Relaxed structures from a DFT study of Hf on Ta's site in Ta2O5 (C2/c)

They can include metastable forms and reference structures, such as a clean host or a free molecule. Learned potentials proposed many of the starting structures, and made any amorphous part.

A periodic cell (HfO50Ta19, charge -1), relaxed in r2SCAN:
70
Lattice="6.4114 -7.3006 0.0282 -7.7548 -2.4335 5.341 -5.068 -7.3006 -5.3974" pbc="T T T"
Ta -0.755 -13.418 -4.119
O -5.475 -6.883 -4.059
Ta -3.626 -10.982 -3.956
Hf -3.64 -6.116 -3.957
O -1.797 -14.948 -3.376
O -1.783 -10.081 -3.387
O 2.074 -11.854 -2.809
O -4.295 -9.461 -2.848
O -7.173 -9.992 -2.582
O -0.769 -7.563 -2.554
O -0.762 -12.435 -2.548
O -3.277 -11.815 -2.021
O 3.134 -9.376 -1.985
O -3.274 -6.962 -1.967
Ta -7.85 -8.491 -1.46
O -6.085 -12.622 -1.393
Ta -1.451 -10.953 -1.439
O -6.072 -7.79 -1.358
Ta -1.45 -6.058 -1.431
Ta -4.333 -13.401 -1.269
Ta 2.096 -10.915 -1.255
O 0.32 -10.21 -1.331
Ta -4.294 -8.497 -1.278
Ta 2.111 -6.06 -1.251
O 0.334 -5.361 -1.335
O -2.435 -14.244 -0.699
O -8.852 -11.833 -0.743
O -2.456 -9.389 -0.693
O 3.95 -6.951 -0.676
O -2.459 -4.516 -0.693
O -4.976 -14.861 -0.256
O -4.964 -10.001 -0.158
O 1.449 -7.583 -0.152
O -4.967 -5.127 -0.156
O 1.445 -2.718 -0.137
O -7.851 -14.333 0.107
O -1.437 -11.891 0.144
O -7.838 -9.463 0.103
O -1.436 -7.029 0.142
O -1.446 -2.169 0.128
O -10.32 -10.138 0.601
O -3.951 -12.508 0.669
O -3.955 -7.649 0.678
O 2.441 -5.215 0.684
O -3.951 -2.773 0.686
Ta -8.538 -10.964 1.221
Ta -2.109 -8.541 1.244
Ta -8.529 -6.105 1.225
O -6.744 -11.677 1.298
O -0.334 -9.245 1.349
O -6.746 -6.805 1.316
O -0.341 -4.37 1.337
Ta -2.12 -3.667 1.255
Ta -4.977 -10.974 1.406
Ta 1.44 -8.521 1.436
Ta -4.972 -6.098 1.407
O -3.127 -10.075 1.993
O -9.511 -7.626 1.987
O -3.125 -5.216 1.984
O -5.643 -9.466 2.521
O 0.775 -7.005 2.51
O -5.63 -4.608 2.532
O -2.108 -7.569 2.811
O -8.519 -5.118 2.785
O -4.621 -6.96 3.349
O -4.622 -2.086 3.35
Ta -2.778 -10.927 3.937
Ta -2.773 -6.069 3.935
O -1 -10.224 4.032
Ta -5.634 -3.63 4.106

A periodic cell (HfO50Ta19, charge +1), relaxed in r2SCAN:
70
Lattice="6.4114 -7.3006 0.0282 -7.7548 -2.4335 5.341 -5.068 -7.3006 -5.3974" pbc="T T T"
Ta -0.82 -13.409 -4.138
Ta -3.621 -10.961 -3.96
O -5.553 -6.919 -4.049
Hf -3.712 -6.323 -4.049
O -1.83 -14.953 -3.359
O -1.762 -10.069 -3.385
O 2.817 -11.802 -2.9
O -4.289 -9.448 -2.865
O -0.839 -7.443 -2.668
O -7.18 -9.988 -2.556
O -0.761 -12.469 -2.539
O -3.232 -11.816 -2.012
O 3.131 -9.352 -1.959
O -3.308 -6.97 -1.978
Ta -1.45 -10.923 -1.529
O 0.43 -10.351 -1.491
Ta -7.854 -8.468 -1.472
O -6.11 -12.629 -1.385
O -6.078 -7.79 -1.352
Ta -1.493 -6.123 -1.351
O 0.279 -5.375 -1.367
Ta -4.313 -8.519 -1.265
Ta 2.06 -6.052 -1.252
Ta -4.373 -13.395 -1.211
Ta 2.199 -10.864 -1.08
O -8.855 -11.839 -0.752
O -2.422 -9.387 -0.711
O 3.922 -6.957 -0.679
O -2.454 -14.248 -0.623
O -2.431 -4.542 -0.601
O -5.006 -14.869 -0.233
O -4.955 -10.016 -0.154
O -4.938 -5.194 -0.238
O 1.452 -2.744 -0.163
O 1.424 -7.584 -0.147
O -7.865 -14.334 0.123
O -7.82 -9.468 0.085
O -1.364 -11.779 0.168
O -1.408 -7.063 0.19
O -1.46 -2.192 0.162
O -10.314 -10.174 0.549
O -3.934 -12.463 0.634
O -3.971 -2.789 0.647
O -3.945 -7.673 0.679
O 2.421 -5.218 0.676
Ta -8.473 -5.896 1.138
Ta -8.495 -10.957 1.155
O -6.738 -11.706 1.319
Ta -2.124 -8.595 1.271
O -6.788 -6.804 1.299
Ta -2.063 -3.703 1.312
Ta -4.992 -10.945 1.441
O -0.339 -9.275 1.354
Ta -4.984 -6.129 1.375
O -0.312 -4.406 1.388
Ta 1.388 -8.457 1.483
O -3.136 -10.094 2.015
O -3.143 -5.226 1.983
O -9.933 -7.38 2.159
O -5.677 -9.452 2.508
O 0.746 -6.985 2.53
O -5.643 -4.613 2.455
O -2.114 -7.596 2.822
O -8.525 -5.1 2.799
O -4.648 -6.966 3.333
O -4.631 -2.097 3.334
Ta -2.793 -6.105 3.923
Ta -2.775 -10.924 3.988
Ta -5.628 -3.671 4.046
O -0.987 -10.233 4.073

A periodic cell (HfO120Ta47, charge -1), relaxed in r2SCAN:
168
Lattice="-12.8228 0 -0.0563 -3.7247 7.3006 -10.7666 -3.7247 -7.3006 -10.7666" pbc="T T T"
O -17.772 -0.411 -20.938
O -7.866 0.428 -20.19
O -10.601 -0.349 -19.537
O -13.107 0.261 -19.004
O -15.985 -0.271 -18.743
O -12.08 -2.094 -18.181
O -18.486 0.337 -18.158
Ta -10.238 -1.196 -17.605
Ta -16.658 1.238 -17.624
O -8.461 -0.498 -17.494
O -14.874 1.934 -17.517
Ta -6.682 -1.199 -17.411
Ta -13.101 1.229 -17.434
O -17.664 -2.093 -16.884
O -11.251 0.344 -16.861
O -17.667 2.785 -16.879
O -7.349 -2.709 -16.297
O -13.756 -0.276 -16.312
O -7.352 2.169 -16.29
O -10.243 -2.169 -16.037
O -16.649 0.267 -16.049
O -10.241 2.7 -16.026
O -12.748 -2.79 -15.5
O -6.34 -0.354 -15.457
O -12.749 2.083 -15.491
Ta -10.905 -3.671 -14.916
O -15.543 -1.948 -14.852
Ta -17.316 -1.236 -14.941
Ta -10.908 1.192 -14.916
Ta -17.324 3.634 -14.938
O -9.129 -4.379 -14.827
O -9.129 0.489 -14.822
O -15.547 2.927 -14.844
Ta -13.769 3.633 -14.754
Ta -7.353 -3.671 -14.727
Ta -13.764 -1.252 -14.74
Ta -7.354 1.196 -14.729
O -11.924 -0.348 -14.181
O -11.916 4.509 -14.18
O -5.517 -2.781 -14.149
O -5.512 2.085 -14.143
O -14.422 -4.576 -13.685
O -8.027 -2.168 -13.613
O -14.439 0.264 -13.639
O -8.021 2.699 -13.607
O -14.419 5.128 -13.637
O -17.322 -5.132 -13.375
O -17.323 -0.272 -13.37
O -17.322 4.603 -13.368
O -10.901 -2.708 -13.349
O -10.904 2.154 -13.344
O -7.011 -4.522 -12.784
O -13.409 -2.086 -12.816
O -7.011 0.344 -12.778
O -13.415 2.771 -12.811
O -7.008 5.216 -12.776
Ta -11.581 -6.063 -12.229
Ta -5.169 -3.629 -12.198
O -16.228 -2.898 -12.185
Ta -11.6 -1.217 -12.228
Ta -5.168 1.23 -12.2
O -16.215 1.937 -12.162
Ta -11.572 3.659 -12.231
Ta -5.163 6.108 -12.195
O -9.804 -5.356 -12.147
Ta -14.478 -3.68 -12.062
O -9.812 -0.499 -12.145
Ta -14.436 1.232 -12.072
O -9.797 4.371 -12.138
Ta -14.427 6.106 -12.059
Ta -8.03 -6.062 -12.039
Ta -8.04 -1.199 -12.045
Ta -8.021 3.671 -12.041
O -12.578 -4.517 -11.494
O -6.191 -2.087 -11.462
O -12.599 0.345 -11.489
O -6.184 2.777 -11.462
O -12.58 5.195 -11.508
O -15.116 -5.131 -11.053
O -15.107 -0.269 -10.952
O -15.108 4.575 -10.971
O -8.701 -2.699 -10.925
O -8.694 2.162 -10.929
O -8.699 7.03 -10.93
O -11.562 -7.034 -10.666
O -11.578 -2.161 -10.654
O -11.577 2.695 -10.659
O -5.177 -4.597 -10.632
O -5.173 0.267 -10.63
O -5.172 5.129 -10.635
O -7.706 -5.209 -10.109
O -14.093 -2.777 -10.128
O -7.683 -0.348 -10.098
O -14.09 2.084 -10.123
O -7.681 4.518 -10.096
Ta -5.831 -6.117 -9.516
Ta -12.261 -3.677 -9.542
Ta -5.843 -1.243 -9.519
O -10.474 0.488 -9.451
Ta -12.25 1.194 -9.546
Ta -5.84 3.63 -9.516
O -10.477 5.354 -9.463
Ta -12.266 6.072 -9.55
Hf -15.12 -6.12 -9.379
O -10.479 -4.373 -9.45
Ta -8.703 -3.675 -9.359
O -4.065 -1.94 -9.426
Ta -15.108 -1.243 -9.388
Ta -8.699 1.195 -9.36
O -4.064 2.924 -9.421
Ta -15.108 3.632 -9.392
Ta -8.709 6.065 -9.36
O -13.239 -5.198 -8.779
O -6.859 -2.781 -8.779
O -13.27 -0.345 -8.806
O -6.856 2.084 -8.781
O -13.266 4.511 -8.807
O -2.996 -4.551 -8.211
O -9.369 -2.164 -8.241
O -2.956 0.267 -8.215
O -9.366 2.701 -8.249
O -2.949 5.138 -8.219
O -12.251 -2.692 -7.978
O -5.843 -0.271 -7.952
O -12.253 2.16 -7.975
O -5.85 -5.135 -7.941
O -5.84 4.597 -7.949
O -8.364 -4.525 -7.411
O -14.762 -2.077 -7.436
O -8.351 0.345 -7.415
O -14.763 2.777 -7.44
Ta -12.92 -1.202 -6.859
Ta -12.923 3.667 -6.862
Ta -6.509 -3.643 -6.835
O -11.145 -0.491 -6.763
Ta -6.51 1.231 -6.833
O -11.147 4.371 -6.769
Ta -2.967 -3.627 -6.653
O -4.746 -2.913 -6.72
Ta -9.367 -1.201 -6.672
O -4.734 1.937 -6.741
Ta -9.37 3.665 -6.676
Ta -2.956 1.232 -6.647
O -7.532 -2.09 -6.095
O -13.939 0.347 -6.119
O -7.526 2.776 -6.101
O -10.042 -2.705 -5.559
O -10.032 2.151 -5.577
O -3.625 -0.27 -5.529
O -12.924 -2.163 -5.286
O -6.511 0.264 -5.267
O -12.924 2.699 -5.293
O -2.609 -2.773 -4.678
O -9.021 -0.348 -4.729
O -2.612 2.084 -4.7
Ta -13.594 1.197 -4.174
O -5.406 -1.941 -4.05
Ta -7.186 -1.241 -4.148
O -11.818 0.492 -4.083
Ta -3.632 -1.234 -3.957
Ta -10.042 1.206 -3.991
O -1.786 -0.344 -3.375
O -8.193 2.083 -3.419
O -4.298 0.27 -2.844
O -7.185 -0.27 -2.584
O -9.692 0.347 -2.054
O -12.481 -0.497 -1.395
O -2.468 0.346 -0.7

A periodic cell (HfO120Ta47, charge +1), relaxed in r2SCAN:
168
Lattice="-12.8228 0 -0.0563 -3.7247 7.3006 -10.7666 -3.7247 -7.3006 -10.7666" pbc="T T T"
O -7.942 0.399 -20.173
O -10.631 -0.357 -19.534
O -13.121 0.259 -19.009
O -16.047 -0.138 -18.848
O -12.084 -2.094 -18.179
O -18.516 0.336 -18.158
Ta -10.244 -1.205 -17.598
O -8.468 -0.511 -17.487
Ta -16.683 1.185 -17.539
O -14.907 1.919 -17.54
Ta -6.695 -1.221 -17.397
Ta -13.122 1.223 -17.443
O -17.662 -2.089 -16.875
O -11.255 0.349 -16.868
O -17.615 2.779 -16.791
O -7.297 2.129 -16.366
O -7.356 -2.723 -16.288
O -13.764 -0.268 -16.306
O -10.248 -2.163 -16.021
O -16.617 0.236 -16.001
O -10.214 2.723 -16.041
O -12.754 -2.782 -15.494
O -6.327 -0.358 -15.45
O -12.723 2.083 -15.512
Ta -10.883 1.21 -14.951
Ta -10.919 -3.664 -14.912
Ta -17.341 -1.286 -14.903
O -9.107 0.506 -14.852
Ta -17.225 3.622 -14.891
O -9.147 -4.388 -14.816
O -15.555 -1.97 -14.836
O -15.488 2.901 -14.818
Ta -13.707 3.638 -14.775
Ta -7.38 -3.683 -14.713
Ta -13.792 -1.26 -14.737
Ta -7.332 1.207 -14.747
O -11.914 -0.336 -14.186
O -11.902 4.519 -14.191
O -5.531 -2.805 -14.13
O -5.492 2.102 -14.148
O -14.421 -4.584 -13.656
O -14.423 5.133 -13.689
O -8.029 -2.168 -13.608
O -14.433 0.265 -13.635
O -7.997 2.718 -13.649
O -17.333 -5.139 -13.352
O -17.33 -0.285 -13.359
O -10.891 2.158 -13.367
O -10.903 -2.704 -13.333
O -17.3 4.624 -13.349
O -7.028 -4.525 -12.767
O -13.4 -2.086 -12.813
O -7.012 0.353 -12.799
O -13.397 2.784 -12.82
O -6.998 5.223 -12.795
Ta -11.597 -1.142 -12.32
Ta -11.597 -6.058 -12.232
Ta -5.185 -3.641 -12.175
O -16.245 -2.903 -12.175
O -9.809 -0.476 -12.176
Ta -5.168 1.231 -12.201
O -16.219 1.951 -12.179
Ta -11.55 3.652 -12.239
O -9.78 4.375 -12.153
Ta -5.16 6.126 -12.187
O -9.825 -5.336 -12.136
Ta -14.437 1.259 -12.083
Ta -8.008 3.665 -12.059
Ta -14.424 6.073 -12.107
Ta -8.064 -6.049 -12.024
Ta -14.504 -3.684 -12.035
Ta -8.034 -1.188 -12.046
O -6.2 -2.087 -11.462
O -12.598 0.364 -11.501
O -6.179 2.782 -11.469
O -12.568 5.198 -11.513
O -12.595 -4.519 -11.414
O -15.14 -5.137 -11.013
O -15.097 4.565 -10.992
O -8.719 -2.685 -10.92
O -15.116 -0.229 -10.949
O -8.687 2.164 -10.948
O -8.714 7.029 -10.932
O -11.558 -7.046 -10.682
O -11.56 2.704 -10.663
O -5.186 -4.595 -10.6
O -11.526 -2.042 -10.639
O -5.173 0.271 -10.629
O -5.179 5.141 -10.634
O -14.087 -2.713 -10.161
O -14.045 6.863 -10.207
O -7.738 -5.207 -10.109
O -7.681 -0.341 -10.104
O -14.08 2.102 -10.128
O -7.681 4.521 -10.11
Ta -12.218 -3.45 -9.639
Ta -12.24 6.051 -9.579
Hf -15.196 -6.317 -9.463
Ta -5.908 -6.111 -9.521
Ta -5.844 -1.234 -9.518
O -10.47 0.502 -9.453
Ta -12.246 1.21 -9.544
Ta -5.836 3.634 -9.519
O -10.53 -4.35 -9.441
Ta -8.737 -3.653 -9.351
O -4.059 -1.934 -9.426
Ta -15.124 -1.182 -9.38
Ta -8.697 1.209 -9.369
O -4.056 2.937 -9.424
Ta -15.104 3.642 -9.397
O -10.477 5.338 -9.438
Ta -8.702 6.054 -9.362
O -6.866 -2.785 -8.789
O -13.266 -0.323 -8.795
O -6.851 2.091 -8.784
O -13.259 4.534 -8.8
O -13.665 -4.94 -8.602
O -15.07 -4.505 -8.338
O -9.364 2.709 -8.253
O -9.374 -2.147 -8.244
O -2.964 0.302 -8.214
O -2.943 5.161 -8.235
O -12.261 -2.657 -7.971
O -12.247 2.174 -7.973
O -5.844 4.6 -7.95
O -5.856 -5.158 -7.94
O -5.841 -0.272 -7.947
O -8.351 -4.52 -7.412
O -14.761 -2.03 -7.413
O -8.344 0.356 -7.42
O -14.762 2.793 -7.438
Ta -6.509 -3.641 -6.862
O -4.638 -3.05 -6.862
Ta -12.917 3.674 -6.857
Ta -12.905 -1.167 -6.835
Ta -6.51 1.244 -6.838
O -11.148 4.391 -6.765
Ta -9.351 -1.18 -6.669
O -11.128 -0.474 -6.746
O -4.733 1.951 -6.734
Ta -9.374 3.666 -6.677
Ta -2.956 1.262 -6.635
Ta -2.856 -3.544 -6.484
O -7.498 -2.083 -6.113
O -13.934 0.366 -6.112
O -7.531 2.781 -6.092
O -10.013 -2.71 -5.582
O -10.041 2.159 -5.57
O -3.614 -0.268 -5.53
O -12.921 -2.161 -5.272
O -6.504 0.278 -5.269
O -12.925 2.713 -5.28
O -2.607 -2.777 -4.72
O -9.01 -0.343 -4.729
O -2.618 2.086 -4.689
Ta -7.173 -1.217 -4.153
Ta -13.589 1.215 -4.166
O -5.391 -1.938 -4.081
O -11.821 0.495 -4.071
Ta -10.048 1.214 -3.987
Ta -3.651 -1.166 -3.922
O -1.788 -0.337 -3.372
O -8.205 2.092 -3.4
O -4.336 0.297 -2.861
O -7.172 -0.259 -2.583
O -9.69 0.341 -2.053
O -12.469 -0.486 -1.361
O -2.494 0.354 -0.709

A periodic cell (HfO50Ta19, charge +1), relaxed in HSE06:
70
Lattice="6.4114 -7.3006 0.0282 -7.7548 -2.4335 5.341 -5.068 -7.3006 -5.3974" pbc="T T T"
Ta -0.835 -13.404 -4.144
O -5.573 -6.9 -4.055
Ta -3.616 -10.954 -3.954
Hf -3.716 -6.327 -4.044
O -1.757 -10.059 -3.379
O -1.834 -14.945 -3.35
O 2.834 -11.818 -2.883
O -4.275 -9.452 -2.847
O -0.858 -7.434 -2.687
O -0.771 -12.457 -2.56
O -7.195 -9.98 -2.58
O -3.224 -11.813 -2.019
O 3.133 -9.363 -1.965
O -3.309 -6.983 -1.969
Ta -1.451 -10.925 -1.54
O 0.437 -10.375 -1.483
Ta -7.856 -8.473 -1.476
O -6.111 -12.657 -1.384
O -6.077 -7.823 -1.354
Ta -1.498 -6.127 -1.355
O 0.28 -5.409 -1.366
Ta -4.309 -8.529 -1.256
Ta -4.373 -13.399 -1.201
Ta 2.063 -6.058 -1.249
Ta 2.202 -10.863 -1.071
O -8.851 -11.847 -0.745
O -2.421 -9.396 -0.704
O 3.922 -6.968 -0.674
O -2.448 -14.252 -0.617
O -2.429 -4.548 -0.592
O -4.992 -14.858 -0.232
O -4.922 -5.186 -0.216
O -4.945 -10.011 -0.133
O 1.438 -7.575 -0.125
O 1.465 -2.739 -0.143
O -7.882 -14.343 0.102
O -7.838 -9.472 0.066
O -1.473 -2.201 0.142
O -1.371 -11.78 0.151
O -1.424 -7.068 0.171
O -10.309 -10.181 0.535
O -3.933 -12.456 0.627
O -3.974 -2.782 0.636
O -3.946 -7.67 0.673
O 2.415 -5.21 0.668
Ta -8.468 -5.883 1.125
Ta -8.497 -10.949 1.152
O -6.737 -11.672 1.319
Ta -2.13 -8.592 1.267
O -6.779 -6.77 1.295
Ta -2.064 -3.701 1.306
Ta -4.986 -10.942 1.447
O -0.342 -9.242 1.357
Ta -4.975 -6.126 1.379
O -0.311 -4.375 1.39
Ta 1.386 -8.444 1.496
O -3.134 -10.087 2.021
O -3.138 -5.219 1.989
O -9.947 -7.371 2.175
O -5.662 -9.463 2.527
O 0.758 -6.985 2.547
O -5.626 -4.624 2.473
O -2.128 -7.59 2.804
O -8.536 -5.09 2.776
O -4.65 -6.976 3.326
O -4.635 -2.104 3.328
Ta -2.797 -6.11 3.919
Ta -2.779 -10.932 3.984
Ta -5.621 -3.68 4.048
O -0.986 -10.267 4.073

A periodic cell (HfO50Ta19, charge -1), relaxed in HSE06:
70
Lattice="6.4114 -7.3006 0.0282 -7.7548 -2.4335 5.341 -5.068 -7.3006 -5.3974" pbc="T T T"
Ta -0.766 -13.413 -4.124
O -5.498 -6.856 -4.058
Ta -3.626 -10.974 -3.952
Hf -3.637 -6.114 -3.954
O -1.801 -14.942 -3.368
O -1.782 -10.074 -3.382
O 2.082 -11.85 -2.784
O -4.28 -9.465 -2.827
O -0.78 -12.426 -2.567
O -7.187 -9.985 -2.603
O -0.784 -7.557 -2.576
O -3.274 -11.817 -2.03
O 3.133 -9.382 -1.989
O -3.271 -6.974 -1.959
Ta -7.852 -8.498 -1.463
O -6.087 -12.655 -1.396
Ta -1.454 -10.958 -1.444
O -6.072 -7.825 -1.356
Ta -1.451 -6.063 -1.433
Ta -4.331 -13.406 -1.267
O 0.319 -10.241 -1.329
Ta -4.291 -8.504 -1.268
O 0.336 -5.395 -1.335
Ta 2.098 -10.918 -1.247
Ta 2.113 -6.067 -1.246
O -2.433 -14.252 -0.692
O -8.849 -11.844 -0.74
O -2.455 -9.396 -0.685
O 3.948 -6.959 -0.671
O -2.458 -4.523 -0.687
O -4.963 -14.847 -0.259
O -4.948 -9.997 -0.137
O 1.462 -7.577 -0.131
O -4.953 -5.121 -0.136
O 1.459 -2.713 -0.119
O -7.868 -14.34 0.087
O -1.451 -11.896 0.123
O -7.849 -9.472 0.083
O -1.448 -7.035 0.124
O -1.461 -2.174 0.108
O -10.307 -10.147 0.587
O -3.951 -12.501 0.662
O -3.955 -7.642 0.676
O 2.433 -5.205 0.676
O -3.951 -2.763 0.684
Ta -8.538 -10.964 1.214
Ta -2.113 -8.535 1.24
Ta -8.529 -6.098 1.222
Ta -2.124 -3.661 1.247
O -6.741 -11.645 1.299
O -6.745 -6.771 1.316
O -0.342 -4.333 1.337
Ta -4.974 -10.969 1.413
O -0.336 -9.211 1.35
Ta 1.441 -8.515 1.443
Ta -4.969 -6.092 1.413
O -3.125 -10.066 1.998
O -9.497 -7.612 1.997
O -3.123 -5.206 1.988
O -5.629 -9.474 2.54
O 0.789 -7.01 2.526
O -5.614 -4.617 2.549
O -2.122 -7.562 2.792
O -8.53 -5.107 2.766
O -4.622 -6.97 3.344
O -4.621 -2.095 3.345
Ta -2.781 -10.932 3.932
Ta -2.776 -6.076 3.93
O -0.998 -10.26 4.033
Ta -5.63 -3.638 4.111

A periodic cell (HfO50Ta19, net moment 1 μB), relaxed in HSE06:
70
Lattice="6.4114 -7.3006 0.0282 -7.7548 -2.4335 5.341 -5.068 -7.3006 -5.3974" pbc="T T T"
Ta -0.781 -13.402 -4.119
O -5.493 -6.839 -4.065
Ta -3.616 -10.93 -3.991
Hf -3.635 -6.199 -3.819
O -1.8 -14.933 -3.362
O -1.781 -10.062 -3.384
O 2.079 -11.841 -2.811
O -4.274 -9.441 -2.833
O -0.793 -12.412 -2.564
O -7.192 -9.996 -2.588
O -0.796 -7.549 -2.577
O -3.277 -11.774 -2.045
O 3.142 -9.386 -1.989
O -3.28 -6.979 -1.929
Ta -7.846 -8.523 -1.483
Ta -1.409 -10.92 -1.44
O -6.081 -7.82 -1.354
Ta -1.414 -6.066 -1.414
Ta -4.251 -13.288 -1.348
O -6.062 -12.73 -1.339
O 0.346 -10.223 -1.309
O 0.35 -5.376 -1.324
Ta 2.125 -10.933 -1.249
Ta -4.307 -8.538 -1.236
Ta 2.126 -6.069 -1.248
O -2.564 -14.308 -0.679
O -8.849 -11.838 -0.741
O -2.454 -9.396 -0.681
O 3.949 -6.952 -0.664
O -2.449 -4.524 -0.683
O -4.909 -14.91 -0.282
O -4.945 -5.13 -0.15
O 1.448 -2.695 -0.153
O -4.959 -10.024 -0.141
O 1.464 -7.567 -0.132
O -7.857 -14.341 0.092
O -1.475 -11.93 0.083
O -7.85 -9.466 0.081
O -1.441 -7.035 0.139
O -1.457 -2.171 0.114
O -10.316 -10.128 0.577
O -3.965 -12.515 0.658
O -3.96 -7.651 0.683
O 2.437 -5.184 0.678
O -3.945 -2.759 0.681
Ta -8.532 -10.957 1.205
Ta -8.555 -6.098 1.239
Ta -2.121 -3.67 1.243
O -6.746 -11.645 1.312
Ta -2.117 -8.535 1.253
O -6.76 -6.765 1.298
Ta -4.974 -10.982 1.431
O -0.335 -9.211 1.35
Ta 1.441 -8.523 1.432
Ta -4.98 -6.094 1.405
O -0.332 -4.319 1.356
O -3.129 -10.073 1.999
O -9.514 -7.62 2.015
O -3.114 -5.208 1.987
O -5.631 -9.472 2.538
O 0.795 -6.984 2.517
O -5.612 -4.611 2.532
O -2.12 -7.569 2.807
O -8.528 -5.107 2.77
O -4.618 -6.962 3.344
O -4.63 -2.085 3.328
Ta -2.78 -10.922 3.94
Ta -2.795 -6.086 3.932
O -0.999 -10.248 4.024
Ta -5.63 -3.617 4.085

A periodic cell (HfO50Ta19, charge +1), relaxed in DD-RSH-CAM:
70
Lattice="6.4114 -7.3006 0.0282 -7.7548 -2.4335 5.341 -5.068 -7.3006 -5.3974" pbc="T T T"
Ta -0.839 -13.403 -4.152
O -5.571 -6.864 -4.055
Hf -3.708 -6.323 -4.037
Ta -3.612 -10.951 -3.946
O -1.755 -10.049 -3.371
O -1.835 -14.938 -3.343
O 2.845 -11.828 -2.87
O -4.261 -9.46 -2.83
O -0.878 -7.422 -2.708
O -0.789 -12.444 -2.582
O -7.21 -9.971 -2.601
O -3.219 -11.814 -2.024
O 3.135 -9.373 -1.972
O -3.313 -6.992 -1.969
Ta -1.448 -10.926 -1.547
O 0.442 -10.404 -1.478
Ta -7.858 -8.478 -1.484
O -6.111 -12.689 -1.383
O -6.078 -7.855 -1.356
Ta -1.504 -6.132 -1.361
O 0.279 -5.444 -1.363
Ta -4.37 -13.403 -1.195
Ta -4.307 -8.536 -1.249
Ta 2.065 -6.065 -1.242
Ta 2.206 -10.869 -1.067
O -8.852 -11.855 -0.738
O -2.423 -9.404 -0.697
O 3.921 -6.978 -0.667
O -2.444 -14.257 -0.611
O -2.43 -4.556 -0.587
O -4.973 -14.851 -0.216
O -4.906 -5.175 -0.195
O -4.932 -10.002 -0.113
O 1.45 -7.565 -0.103
O 1.48 -2.732 -0.124
O -7.855 -9.48 0.047
O -7.899 -14.353 0.082
O -1.384 -11.785 0.134
O -1.486 -2.209 0.123
O -1.441 -7.077 0.152
O -10.31 -10.178 0.525
O -3.933 -12.452 0.623
O -3.974 -2.775 0.623
O -3.946 -7.663 0.666
O 2.415 -5.203 0.662
Ta -8.503 -10.943 1.144
Ta -8.467 -5.877 1.115
O -6.739 -11.634 1.32
Ta -2.136 -8.587 1.262
O -6.772 -6.734 1.291
Ta -2.064 -3.696 1.297
O -0.346 -9.209 1.36
Ta -4.968 -6.12 1.387
O -0.31 -4.344 1.391
Ta -4.983 -10.939 1.455
Ta 1.387 -8.442 1.505
O -3.135 -10.078 2.027
O -3.134 -5.21 1.997
O -9.951 -7.371 2.188
O -5.648 -9.473 2.546
O -5.61 -4.633 2.491
O 0.774 -6.994 2.566
O -2.145 -7.581 2.786
O -8.55 -5.081 2.756
O -4.651 -6.984 3.32
O -4.636 -2.111 3.321
Ta -2.8 -6.114 3.913
Ta -2.782 -10.937 3.975
O -7.398 -3 4.044
Ta -5.619 -3.686 4.056

A periodic cell (HfO50Ta19, charge -1), relaxed in DD-RSH-CAM:
70
Lattice="6.4114 -7.3006 0.0282 -7.7548 -2.4335 5.341 -5.068 -7.3006 -5.3974" pbc="T T T"
Ta -0.773 -13.409 -4.131
O -5.498 -6.822 -4.059
Ta -3.622 -10.969 -3.944
Hf -3.633 -6.111 -3.945
O -1.8 -14.935 -3.361
O -1.782 -10.062 -3.378
O 2.098 -11.861 -2.766
O -4.265 -9.47 -2.81
O -0.795 -12.415 -2.587
O -7.201 -9.976 -2.621
O -0.804 -7.545 -2.599
O -3.273 -11.821 -2.038
O 3.134 -9.39 -1.996
O -3.273 -6.981 -1.967
Ta -1.459 -10.962 -1.454
Ta -7.855 -8.502 -1.471
O -6.089 -12.687 -1.396
O -6.07 -7.857 -1.357
Ta -1.454 -6.069 -1.439
Ta -4.329 -13.411 -1.257
O 0.319 -10.272 -1.329
Ta -4.287 -8.51 -1.259
O 0.335 -5.428 -1.335
Ta 2.101 -10.922 -1.239
Ta 2.117 -6.073 -1.239
O -2.431 -14.263 -0.684
O -8.848 -11.853 -0.733
O -2.455 -9.402 -0.679
O 3.949 -6.967 -0.665
O -2.456 -4.532 -0.68
O -4.948 -14.841 -0.239
O -4.933 -9.988 -0.117
O 1.478 -7.569 -0.112
O -4.938 -5.113 -0.119
O 1.473 -2.703 -0.101
O -7.883 -14.35 0.068
O -1.467 -11.905 0.103
O -7.863 -9.481 0.064
O -1.46 -7.044 0.107
O -1.475 -2.182 0.09
O -10.307 -10.139 0.577
O -3.953 -12.495 0.658
O -3.954 -7.634 0.668
O 2.429 -5.196 0.668
O -3.951 -2.756 0.678
Ta -8.541 -10.961 1.205
Ta -2.115 -8.531 1.232
Ta -8.532 -6.092 1.214
Ta -2.129 -3.656 1.242
O -6.739 -11.614 1.301
O -6.745 -6.739 1.316
O -0.342 -4.3 1.338
Ta -4.969 -10.965 1.422
O -0.335 -9.179 1.352
Ta -4.965 -6.088 1.419
Ta 1.446 -8.511 1.452
O -3.124 -10.057 2.006
O -9.498 -7.602 2.003
O -3.123 -5.199 1.994
O 0.805 -7.019 2.546
O -5.616 -9.484 2.558
O -5.598 -4.627 2.566
O -8.544 -5.096 2.747
O -2.136 -7.553 2.774
O -4.624 -6.979 3.336
O -4.623 -2.103 3.34
Ta -2.785 -10.935 3.925
Ta -2.781 -6.081 3.922
O -0.997 -10.291 4.037
Ta -5.626 -3.644 4.116
